Relaxed structures from a DFT study of Hf on Si's site in Si (Fd-3m)

They can include metastable forms and reference structures, such as a clean host or a free molecule. Learned potentials proposed many of the starting structures, and made any amorphous part.

A periodic cell (HfSi255), relaxed in r2SCAN:
256
Lattice="-10.8885 10.8885 10.8885 10.8885 -10.8885 10.8885 10.8885 10.8885 -10.8885" pbc="T T T"
Si 9.527 6.808 -6.807
Si 12.232 9.526 -6.822
Si 9.519 12.242 -6.821
Si 13.599 8.168 -5.456
Si 5.441 5.444 -5.443
Si 10.885 5.45 -5.446
Si 8.164 8.17 -5.448
Si 5.447 10.887 -5.448
Si 4.081 4.082 -4.082
Si 9.504 4.106 -4.086
Si 14.968 4.085 -4.086
Si 6.799 6.812 -4.087
Si 12.248 6.807 -4.085
Si 4.09 9.522 -4.087
Si 9.528 9.531 -4.088
Si 6.809 12.251 -4.088
Si 4.084 14.971 -4.085
Si 5.44 2.721 -2.721
Si 10.851 2.759 -2.72
Si 13.609 5.446 -2.725
Si 8.151 5.458 -2.722
Si 5.439 8.162 -2.722
Si 10.887 8.168 -2.726
Si 2.735 10.874 -2.721
Si 8.164 10.887 -2.725
Si 5.446 13.609 -2.726
Si 2.723 16.332 -2.725
Si 4.078 1.362 -1.358
Si 9.52 1.366 -1.362
Si 14.968 1.367 -1.353
Si 6.8 4.084 -1.362
Si 12.246 4.087 -1.364
Si 17.691 4.075 -1.363
Si 4.075 6.798 -1.363
Si 9.525 6.808 -1.364
Si 1.362 9.522 -1.362
Si 6.803 9.525 -1.364
Si 4.085 12.248 -1.364
Si 9.525 12.248 -1.364
Si 1.364 14.968 -1.364
Si 10.878 0.006 0.006
Si 2.713 2.721 0.005
Si 8.161 2.723 -0.001
Si 13.608 2.729 0.002
Si 19.044 2.698 -0.01
Si -0.002 5.436 0.005
Si 5.438 5.442 0
Si 10.889 5.447 -0.004
Si 2.72 8.161 0
Si 8.165 8.167 -0.003
Si 0 10.883 -0.001
Si 5.445 10.888 -0.002
Si 2.725 13.611 -0.004
Si 0.006 16.331 0.002
Si 17.669 1.314 1.313
Si 12.272 6.802 1.338
Si 4.08 14.995 1.338
Si 4.078 -1.357 1.362
Si 9.52 -1.362 1.365
Si 14.968 -1.352 1.367
Si 1.345 1.353 1.353
Si 6.802 1.359 1.359
Si 12.25 1.362 1.362
Si 4.078 4.087 1.368
Si 9.529 4.079 1.355
Si 14.974 4.082 1.361
Si 1.364 6.801 1.368
Si 6.805 6.803 1.356
Si 4.081 9.527 1.357
Si 9.531 9.527 1.353
Si 1.357 12.251 1.355
Si 6.804 12.254 1.354
Si -1.36 14.973 1.362
Si 1.359 17.697 1.361
Si 5.44 -2.72 2.72
Si 2.713 0.005 2.721
Si 8.16 -0.001 2.722
Si 13.608 0.002 2.728
Si 19.044 -0.01 2.697
Si -0.001 2.721 2.721
Si 5.443 2.72 2.72
Si 10.889 2.721 2.721
Si 16.335 2.696 2.696
Si -2.718 5.436 2.721
Si 8.173 5.445 2.713
Si 13.616 5.443 2.719
Si 2.732 5.454 2.743
Si -0.002 8.165 2.72
Si 5.449 8.172 2.717
Si 10.925 8.168 2.685
Si -2.724 10.883 2.722
Si 2.723 10.896 2.713
Si 8.172 10.895 2.712
Si -0.001 13.611 2.721
Si 5.446 13.647 2.686
Si -2.72 16.331 2.728
Si 2.72 16.339 2.719
Si -0.027 19.058 2.695
Si 10.851 -2.72 2.759
Si 9.581 6.802 4.028
Si 4.079 12.303 4.028
Si 4.081 -4.081 4.082
Si 9.504 -4.086 4.106
Si 14.968 -4.086 4.085
Si 6.8 -1.361 4.084
Si 12.246 -1.363 4.087
Si 17.691 -1.363 4.075
Si 4.078 1.368 4.087
Si 9.529 1.355 4.079
Si 14.974 1.361 4.082
Si 1.363 4.086 4.086
Si 6.818 4.075 4.075
Si 12.256 4.079 4.079
Si 17.691 4.067 4.066
Si -1.354 6.801 4.087
Si 4.105 6.828 4.108
Si -4.084 9.522 4.084
Si 1.353 9.54 4.075
Si 6.81 9.533 4.068
Si -1.367 12.251 4.079
Si -4.086 14.968 4.087
Si 1.357 14.978 4.079
Si 5.441 -5.443 5.443
Si 10.885 -5.446 5.45
Si 13.609 -2.724 5.446
Si -0.002 0.005 5.435
Si 5.438 0.001 5.442
Si 10.889 -0.004 5.447
Si -2.718 2.721 5.435
Si 8.173 2.713 5.445
Si 13.616 2.719 5.443
Si 10.897 5.439 5.438
Si 16.334 5.433 5.433
Si -2.722 8.161 5.442
Si 8.256 8.19 5.36
Si -0.009 10.896 5.445
Si 5.467 10.979 5.361
Si -2.726 13.611 5.447
Si 2.716 13.62 5.439
Si 8.151 -2.721 5.457
Si 2.732 2.744 5.454
Si 0.021 5.454 5.454
Si 5.495 5.455 5.455
Si 2.733 8.217 5.455
Si -5.444 10.874 5.457
Si 7.092 6.713 6.713
Si 3.992 9.814 6.715
Si 9.527 -6.807 6.808
Si 6.799 -4.086 6.812
Si 12.248 -4.085 6.807
Si 4.075 -1.362 6.798
Si 9.525 -1.364 6.808
Si 12.272 1.338 6.802
Si 1.364 1.368 6.801
Si 6.805 1.357 6.803
Si 9.581 4.028 6.802
Si -1.354 4.087 6.801
Si 4.105 4.109 6.827
Si -4.085 6.798 6.798
Si 1.386 6.828 6.827
Si 12.251 6.803 6.802
Si -6.809 9.522 6.812
Si -1.366 9.527 6.803
Si 9.533 9.536 6.802
Si -4.086 12.248 6.808
Si 1.306 12.303 6.802
Si 6.813 12.256 6.802
Hf 5.002 7.724 7.723
Si 13.599 -5.455 8.168
Si 8.164 -5.448 8.17
Si 5.439 -2.722 8.162
Si 10.887 -2.726 8.168
Si 2.72 0.001 8.16
Si 8.165 -0.002 8.167
Si -0.002 2.72 8.165
Si 5.449 2.717 8.172
Si 10.925 2.686 8.168
Si -2.722 5.442 8.16
Si 8.256 5.361 8.189
Si 2.733 5.456 8.217
Si -5.444 8.162 8.162
Si -0.006 8.172 8.172
Si 10.885 8.161 8.16
Si 8.087 10.81 8.165
Si -8.171 10.887 8.17
Si -2.725 10.888 8.167
Si 2.638 10.979 8.19
Si 5.438 13.608 8.161
Si 6.61 9.333 9.333
Si 12.232 -6.822 9.525
Si 4.09 -4.086 9.521
Si 9.528 -4.088 9.531
Si 1.362 -1.361 9.522
Si 6.803 -1.364 9.525
Si 4.081 1.357 9.527
Si 9.532 1.354 9.527
Si -4.084 4.085 9.522
Si 1.353 4.075 9.54
Si 6.81 4.068 9.533
Si -6.809 6.812 9.521
Si -1.366 6.803 9.527
Si 9.533 6.802 9.536
Si -4.086 9.525 9.525
Si 1.345 9.533 9.533
Si 12.24 9.525 9.525
Si 9.479 12.202 9.503
Si 3.992 6.716 9.813
Si 8.087 8.165 10.81
Si 5.442 10.81 10.81
Si 5.447 -5.448 10.887
Si 2.735 -2.721 10.873
Si 8.164 -2.725 10.887
Si 0 -0.001 10.883
Si 5.445 -0.002 10.887
Si -2.724 2.723 10.883
Si 2.723 2.713 10.895
Si 8.172 2.713 10.895
Si -0.009 5.446 10.895
Si -5.444 5.458 10.873
Si -8.171 8.17 10.887
Si -2.725 8.167 10.887
Si -5.448 10.887 10.887
Si 10.863 10.878 10.878
Si 5.467 5.361 10.978
Si 2.638 8.19 10.979
Si 9.519 -6.821 12.242
Si 4.085 -1.363 12.247
Si 9.525 -1.363 12.247
Si -4.086 6.808 12.247
Si 9.479 9.503 12.202
Si 6.809 -4.087 12.25
Si 1.357 1.355 12.251
Si 6.804 1.354 12.254
Si 4.079 4.029 12.303
Si -1.367 4.08 12.251
Si 1.306 6.802 12.303
Si 6.813 6.802 12.256
Si 5.446 -2.726 13.609
Si 2.725 -0.004 13.611
Si -0.001 2.721 13.611
Si 5.446 2.686 13.647
Si -2.726 5.447 13.611
Si 2.716 5.439 13.619
Si 5.438 8.161 13.608
Si 4.084 -4.085 14.97
Si 1.364 -1.363 14.968
Si 4.08 1.338 14.994
Si -1.361 1.362 14.973
Si -4.086 4.087 14.968
Si 1.357 4.079 14.978
Si 2.723 -2.724 16.332
Si 0.006 0.002 16.331
Si -2.72 2.728 16.331
Si 2.72 2.719 16.338
Si 1.359 1.361 17.696
Si -0.027 2.696 19.057

A periodic cell (HfSi255), relaxed in HSE06:
256
Lattice="-10.8781 10.8781 10.8781 10.8781 -10.8781 10.8781 10.8781 10.8781 -10.8781" pbc="T T T"
Si 9.519 9.52 -9.518
Si 10.886 8.167 -8.159
Si 8.158 10.878 -8.159
Si 9.531 6.812 -6.798
Si 6.798 9.519 -6.8
Si 5.44 5.442 -5.437
Si 10.879 5.44 -5.441
Si 8.159 8.16 -5.44
Si 5.44 16.314 -5.438
Si 9.52 4.081 -4.078
Si 6.8 6.801 -4.078
Si 12.238 6.797 -4.082
Si 4.078 9.519 -4.08
Si 9.516 9.519 -4.082
Si 6.785 12.238 -4.093
Si 4.079 14.955 -4.077
Si 4.078 4.111 -4.047
Si 5.44 2.721 -2.717
Si 10.879 2.718 -2.719
Si 16.315 2.719 -2.72
Si 8.159 5.44 -2.719
Si 13.596 5.417 -2.741
Si 2.717 5.461 -2.698
Si 5.437 8.16 -2.719
Si 10.877 8.158 -2.722
Si 2.719 10.878 -2.719
Si 8.136 10.876 -2.741
Si 5.438 13.596 -2.72
Si 2.721 16.296 -2.698
Si 4.08 1.361 -1.358
Si 14.956 1.359 -1.359
Si 20.394 1.36 -1.357
Si 1.36 4.082 -1.357
Si 6.799 4.08 -1.358
Si 12.238 4.077 -1.362
Si 9.519 6.799 -1.359
Si 14.955 6.767 -1.391
Si 1.36 9.52 -1.359
Si 6.796 9.519 -1.362
Si 4.079 12.237 -1.359
Si 9.486 12.237 -1.392
Si 4.079 17.675 -1.357
Si 1.358 20.395 -1.358
Si 9.531 1.36 -1.346
Si 4.079 6.812 -1.346
Si 1.359 14.945 -1.347
Si -0.001 0 0
Si 5.439 0 0
Si 10.886 -0.001 0.008
Si 16.309 0.001 0.008
Si 2.719 2.72 0
Si 8.159 2.718 0.001
Si 13.597 2.719 0
Si 0.001 5.439 0.002
Si 5.437 5.44 0.001
Si 10.877 5.436 -0.001
Si 13.593 8.115 -0.043
Si 2.718 8.167 0.008
Si 8.155 8.158 -0.001
Si 0 10.879 0
Si 5.438 10.878 0
Si 10.834 10.874 -0.044
Si 2.72 13.59 0.008
Si 0.001 16.317 0.001
Si 4.076 -1.356 1.359
Si 9.519 -1.359 1.361
Si 14.954 -1.36 1.363
Si 1.363 1.357 1.359
Si 6.798 1.359 1.36
Si 12.241 1.361 1.363
Si 17.676 1.36 1.361
Si -1.347 4.066 1.36
Si 4.078 4.079 1.36
Si 9.516 4.077 1.36
Si 14.958 4.077 1.358
Si 1.36 6.8 1.361
Si 6.796 6.797 1.36
Si 12.238 6.792 1.36
Si -1.358 9.517 1.358
Si 4.08 9.522 1.363
Si 9.511 9.519 1.36
Si 1.359 12.235 1.363
Si 6.797 12.239 1.359
Si -1.358 14.959 1.36
Si 4.079 14.957 1.361
Si 1.361 17.678 1.36
Si 5.431 -2.712 2.721
Si 10.877 -2.719 2.72
Si 16.317 -2.719 2.72
Si 2.719 0 2.72
Si 8.158 0 2.72
Si 13.597 0 2.72
Si 0.008 2.712 2.721
Si 5.431 2.712 2.719
Si 10.877 2.719 2.72
Si 16.317 2.719 2.72
Si -2.698 5.418 2.721
Si 2.719 5.439 2.72
Si 8.137 5.418 2.718
Si 13.597 5.434 2.72
Si 10.835 8.115 2.715
Si 0 8.158 2.72
Si 5.438 8.158 2.72
Si -2.714 10.878 2.72
Si 2.719 10.878 2.72
Si 8.153 10.878 2.72
Si 0 13.598 2.72
Si 5.439 13.598 2.72
Si -2.698 16.339 2.718
Si 2.719 16.317 2.72
Si 4.078 -4.079 4.079
Si 9.516 -4.077 4.079
Si 14.959 -4.077 4.081
Si 1.363 -1.356 4.08
Si 6.798 -1.359 4.079
Si 12.241 -1.36 4.076
Si -1.36 1.359 4.079
Si 4.076 1.357 4.08
Si 9.518 1.359 4.079
Si 14.954 1.361 4.076
Si -4.077 4.077 4.079
Si 1.361 4.079 4.079
Si 6.785 4.066 4.08
Si 12.236 4.077 4.081
Si -1.358 6.797 4.079
Si 4.079 6.799 4.079
Si 9.487 6.767 4.078
Si 14.957 6.791 4.079
Si -4.072 9.519 4.079
Si 1.359 9.522 4.076
Si 6.797 9.517 4.081
Si -1.358 12.24 4.081
Si 4.08 12.235 4.076
Si 9.511 12.238 4.079
Si -4.048 14.989 4.078
Si 1.36 14.957 4.078
Si 12.102 9.382 4.214
Si 5.437 -5.439 5.438
Si 10.877 -5.436 5.44
Si 2.719 -2.72 5.439
Si 8.159 -2.718 5.438
Si 13.597 -2.719 5.44
Si -0.001 0 5.439
Si 5.439 0 5.439
Si 10.886 0.001 5.432
Si 16.309 -0.001 5.431
Si -2.72 2.718 5.438
Si 2.719 2.72 5.439
Si 8.158 2.718 5.438
Si 13.598 2.719 5.44
Si 0.001 5.44 5.438
Si 5.438 5.439 5.438
Si 10.876 5.436 5.441
Si -2.717 8.158 5.44
Si 2.72 8.167 5.432
Si 8.155 8.157 5.441
Si 0 10.878 5.44
Si 5.438 10.879 5.44
Si -2.717 13.599 5.441
Si 2.718 13.59 5.431
Si 8.155 13.599 5.44
Si 13.602 8.116 5.482
Si -5.395 10.874 5.483
Si 10.836 10.882 5.482
Si 9.519 -6.799 6.798
Si 6.799 -4.08 6.797
Si 12.238 -4.077 6.801
Si 4.08 -1.361 6.797
Si 9.531 -1.36 6.786
Si 1.358 1.361 6.797
Si 6.801 1.36 6.797
Si 12.239 1.359 6.799
Si -1.361 4.081 6.797
Si 4.079 4.081 6.797
Si 9.517 4.077 6.8
Si -4.08 6.8 6.799
Si 1.359 6.812 6.786
Si 6.796 6.798 6.8
Si 12.239 6.768 6.83
Si -6.799 9.519 6.806
Si -1.357 9.519 6.801
Si 4.079 9.52 6.799
Si 9.487 9.519 6.83
Si -4.048 12.237 6.831
Si 1.36 12.237 6.799
Si 6.796 12.238 6.801
Si 4.079 14.944 6.786
Si 8.18 0.002 8.137
Si 2.721 5.461 8.137
Si 10.877 -8.158 8.162
Si 8.159 -5.439 8.158
Si 5.44 -2.721 8.156
Si 10.879 -2.718 8.159
Si 2.719 0 8.154
Si -0.002 2.721 8.156
Si 5.44 2.721 8.156
Si 10.879 2.719 8.159
Si -2.72 5.44 8.158
Si 8.158 5.439 8.159
Si -5.438 8.158 8.162
Si 0.001 8.16 8.158
Si 5.438 8.16 8.159
Si 10.876 8.157 8.162
Si -8.159 10.878 8.164
Si -2.698 10.877 8.181
Si 2.719 10.878 8.159
Si 8.137 10.88 8.18
Si 6.799 -6.8 9.518
Si 9.52 -4.08 9.518
Si 1.36 -1.359 9.512
Si 6.83 -1.358 9.488
Si 4.078 1.359 9.512
Si 9.521 1.36 9.517
Si -4.082 4.08 9.518
Si 1.36 4.111 9.487
Si 6.798 4.079 9.519
Si -1.361 6.801 9.518
Si 4.079 6.801 9.517
Si 9.517 6.798 9.521
Si -4.077 9.519 9.521
Si 1.361 9.519 9.519
Si 6.786 9.518 9.531
Si 5.482 0.004 10.836
Si 2.723 2.763 10.835
Si 8.159 -8.16 10.88
Si 5.44 -5.441 10.877
Si 8.161 -2.721 10.877
Si -2.723 2.721 10.877
Si 8.161 2.72 10.878
Si -5.44 5.44 10.88
Si -0.002 5.442 10.877
Si 5.44 5.442 10.877
Si -8.159 8.158 10.879
Si -2.72 8.16 10.88
Si 2.72 8.159 10.878
Si 8.158 8.16 10.879
Si 4.215 -1.497 12.102
Si 1.222 1.497 12.101
Si 6.83 -4.11 12.239
Si 6.805 1.359 12.239
Si -1.391 4.111 12.239
Si 4.079 4.087 12.239
Si -4.093 6.812 12.238
Si 1.358 6.801 12.237
Si 6.801 6.802 12.238
Si 5.482 -2.763 13.603
Hf 2.72 0.002 13.597
Si -0.044 2.763 13.602
Si 5.482 2.763 13.594
Si 2.719 5.444 13.598
Si -2.741 5.461 13.599
Si -4.082 4.082 14.957
Si 1.36 4.087 14.957
Si 4.216 1.496 15.095
Si 2.715 2.763 16.361
Si 1.36 1.36 17.684

A periodic cell (HfSi255), relaxed in DD-r2SCAN (8.5% exact exchange):
256
Lattice="-10.8755 10.8755 10.8755 10.8755 -10.8755 10.8755 10.8755 10.8755 -10.8755" pbc="T T T"
Si 9.516 9.517 -9.516
Si 10.883 8.164 -8.157
Si 8.156 10.876 -8.157
Si 9.528 6.81 -6.797
Si 6.796 9.516 -6.798
Si 5.439 5.441 -5.436
Si 10.876 5.438 -5.439
Si 16.311 5.437 -5.439
Si 8.157 8.158 -5.439
Si 8.156 13.593 -5.439
Si 5.438 16.31 -5.437
Si 9.518 4.08 -4.077
Si 6.798 6.8 -4.077
Si 12.235 6.795 -4.081
Si 4.077 9.516 -4.079
Si 9.513 9.516 -4.081
Si 6.784 12.235 -4.091
Si 4.077 14.951 -4.076
Si 4.077 4.109 -4.048
Si 5.439 2.721 -2.716
Si 10.876 2.717 -2.718
Si 16.311 2.718 -2.719
Si 8.157 5.438 -2.718
Si 13.592 5.417 -2.739
Si 2.717 5.459 -2.698
Si 5.436 8.158 -2.718
Si 10.874 8.156 -2.722
Si 2.718 10.876 -2.719
Si 8.135 10.874 -2.739
Si 5.436 13.593 -2.719
Si 2.72 16.293 -2.698
Si 4.079 1.361 -1.357
Si 14.952 1.359 -1.359
Si 20.389 1.359 -1.357
Si 1.359 4.08 -1.357
Si 6.798 4.08 -1.357
Si 12.235 4.076 -1.361
Si 9.516 6.798 -1.358
Si 14.952 6.767 -1.389
Si 1.359 9.517 -1.359
Si 6.794 9.516 -1.361
Si 4.077 12.234 -1.359
Si 9.485 12.234 -1.39
Si 4.077 17.671 -1.357
Si 1.357 20.39 -1.357
Si 9.528 1.36 -1.347
Si 4.078 6.81 -1.347
Si 1.359 14.941 -1.347
Si -0.001 0 0
Si 5.438 0 0.001
Si 10.882 -0.001 0.008
Si 16.305 0.001 0.008
Si 2.718 2.719 0.001
Si 8.157 2.717 0.001
Si 13.594 2.718 0
Si 0.001 5.437 0.002
Si 5.436 5.438 0.001
Si 10.874 5.435 -0.001
Si 13.59 8.115 -0.041
Si 2.717 8.164 0.008
Si 8.153 8.156 -0.001
Si 0 10.876 0
Si 5.437 10.875 0
Si 10.833 10.872 -0.041
Si 2.719 13.587 0.008
Si 0.001 16.313 0.001
Si 4.075 -1.356 1.359
Si 9.516 -1.359 1.361
Si 14.95 -1.36 1.363
Si 1.362 1.356 1.359
Si 6.796 1.358 1.36
Si 12.238 1.36 1.363
Si 17.672 1.359 1.361
Si -1.347 4.066 1.359
Si 4.077 4.078 1.36
Si 9.513 4.076 1.36
Si 14.955 4.076 1.358
Si 1.359 6.798 1.361
Si 6.794 6.795 1.36
Si 12.235 6.79 1.36
Si -1.358 9.515 1.358
Si 4.079 9.519 1.363
Si 9.509 9.516 1.36
Si 1.358 12.232 1.363
Si 6.795 12.237 1.358
Si -1.357 14.956 1.36
Si 4.077 14.953 1.361
Si 1.36 17.673 1.36
Si 5.43 -2.711 2.72
Si 10.875 -2.719 2.719
Si 16.313 -2.719 2.719
Si 2.718 0 2.719
Si 8.156 0 2.719
Si 13.594 0 2.719
Si 0.007 2.711 2.72
Si 5.43 2.711 2.718
Si 10.875 2.718 2.719
Si 16.313 2.719 2.719
Si -2.699 5.417 2.721
Si 2.718 5.438 2.719
Si 8.135 5.417 2.718
Si 13.594 5.433 2.719
Si 10.834 8.115 2.715
Si 0 8.156 2.719
Si 5.437 8.156 2.719
Si -2.714 10.876 2.719
Si 2.718 10.876 2.719
Si 8.151 10.876 2.719
Si 0 13.595 2.719
Si 5.437 13.595 2.719
Si -2.699 16.334 2.718
Si 2.718 16.313 2.719
Si 4.077 -4.078 4.078
Si 9.513 -4.076 4.078
Si 14.955 -4.076 4.08
Si 1.362 -1.356 4.079
Si 6.796 -1.358 4.078
Si 12.238 -1.36 4.075
Si -1.36 1.358 4.078
Si 4.075 1.356 4.079
Si 9.516 1.359 4.078
Si 14.95 1.36 4.075
Si -4.077 4.076 4.078
Si 1.36 4.078 4.078
Si 6.784 4.066 4.079
Si 12.233 4.076 4.08
Si -1.357 6.795 4.078
Si 4.077 6.798 4.077
Si 9.485 6.767 4.077
Si 14.953 6.79 4.078
Si -4.072 9.517 4.078
Si 1.358 9.519 4.075
Si 6.795 9.514 4.08
Si -1.358 12.237 4.08
Si 4.079 12.232 4.075
Si 9.509 12.235 4.078
Si -4.048 14.984 4.077
Si 1.359 14.953 4.077
Si 12.101 9.383 4.212
Si 10.874 -5.435 5.439
Si 2.718 -2.719 5.438
Si 8.157 -2.717 5.437
Si 13.594 -2.719 5.438
Si -0.001 0 5.438
Si 5.437 0 5.438
Si 10.882 0.001 5.431
Si 16.305 -0.001 5.43
Si 2.718 2.719 5.438
Si 8.156 2.718 5.437
Si 13.594 2.718 5.438
Si 0.001 5.438 5.437
Si 5.436 5.437 5.437
Si 10.873 5.435 5.44
Si -2.716 8.156 5.439
Si 2.719 8.164 5.431
Si 8.153 8.155 5.44
Si 0 10.875 5.438
Si 5.437 10.876 5.438
Si -2.716 13.596 5.44
Si 2.717 13.587 5.431
Si 8.153 13.595 5.439
Si 13.598 8.115 5.479
Si -5.397 10.872 5.479
Si 10.834 10.879 5.479
Si 9.516 -6.798 6.797
Si 6.798 -4.08 6.795
Si 12.235 -4.076 6.8
Si 4.079 -1.361 6.796
Si 9.528 -1.36 6.785
Si 1.357 1.361 6.795
Si 6.799 1.359 6.795
Si 12.235 1.359 6.797
Si -1.361 4.08 6.795
Si 4.077 4.08 6.795
Si 9.514 4.076 6.799
Si -4.08 6.798 6.797
Si 1.359 6.81 6.785
Si 6.794 6.796 6.799
Si 12.236 6.767 6.828
Si -6.798 9.517 6.804
Si -1.357 9.516 6.8
Si 4.077 9.517 6.797
Si 9.485 9.517 6.828
Si -4.048 12.234 6.828
Si 1.359 12.234 6.797
Si 6.794 12.235 6.799
Si 4.078 14.941 6.785
Si 8.177 0.001 8.136
Si 2.72 5.458 8.136
Si 10.874 -8.156 8.16
Si 8.157 -5.438 8.156
Si 5.439 -2.721 8.154
Si 10.876 -2.717 8.156
Si 2.718 0 8.152
Si -0.002 2.721 8.154
Si 5.438 2.72 8.154
Si 10.876 2.718 8.157
Si -2.72 5.439 8.156
Si 8.155 5.437 8.158
Si -5.437 8.156 8.16
Si 0.001 8.158 8.156
Si 5.436 8.158 8.157
Si 10.873 8.155 8.16
Si -8.157 10.876 8.162
Si -2.699 10.874 8.178
Si 2.718 10.876 8.157
Si 8.135 10.877 8.178
Si 6.798 -6.8 9.515
Si 9.518 -4.08 9.515
Si 1.359 -1.359 9.509
Si 6.827 -1.358 9.486
Si 4.077 1.359 9.51
Si 9.518 1.359 9.514
Si -4.081 4.08 9.515
Si 1.36 4.109 9.486
Si 6.796 4.078 9.517
Si -1.361 6.8 9.515
Si 4.077 6.8 9.514
Si 9.514 6.796 9.519
Si -4.077 9.516 9.519
Si 1.36 9.516 9.517
Si 6.784 9.516 9.529
Si 5.479 0.004 10.834
Si 2.722 2.76 10.834
Si 8.157 -8.158 10.877
Si 5.439 -5.441 10.874
Si 8.159 -2.72 10.874
Si -2.723 2.721 10.874
Si 8.159 2.72 10.875
Si -5.439 5.438 10.877
Si -0.002 5.441 10.874
Si 5.438 5.441 10.875
Si -8.157 8.156 10.876
Si -2.72 8.158 10.877
Si 2.719 8.157 10.875
Si 8.156 8.158 10.877
Si 4.211 -1.493 12.102
Si 1.226 1.493 12.102
Si 6.827 -4.109 12.236
Si 6.804 1.359 12.236
Si -1.39 4.109 12.236
Si 4.077 4.085 12.236
Si -4.092 6.81 12.235
Si 1.357 6.799 12.234
Si 6.799 6.8 12.236
Si 5.479 -2.76 13.599
Hf 2.718 0 13.595
Si -0.042 2.76 13.599
Si 5.479 2.76 13.591
Si 2.718 5.443 13.595
Si -2.74 5.458 13.596
Si -4.081 4.08 14.954
Si 1.359 4.085 14.954
Si 4.211 1.493 15.087
Si 2.714 2.76 16.355
Si 1.359 1.359 17.68
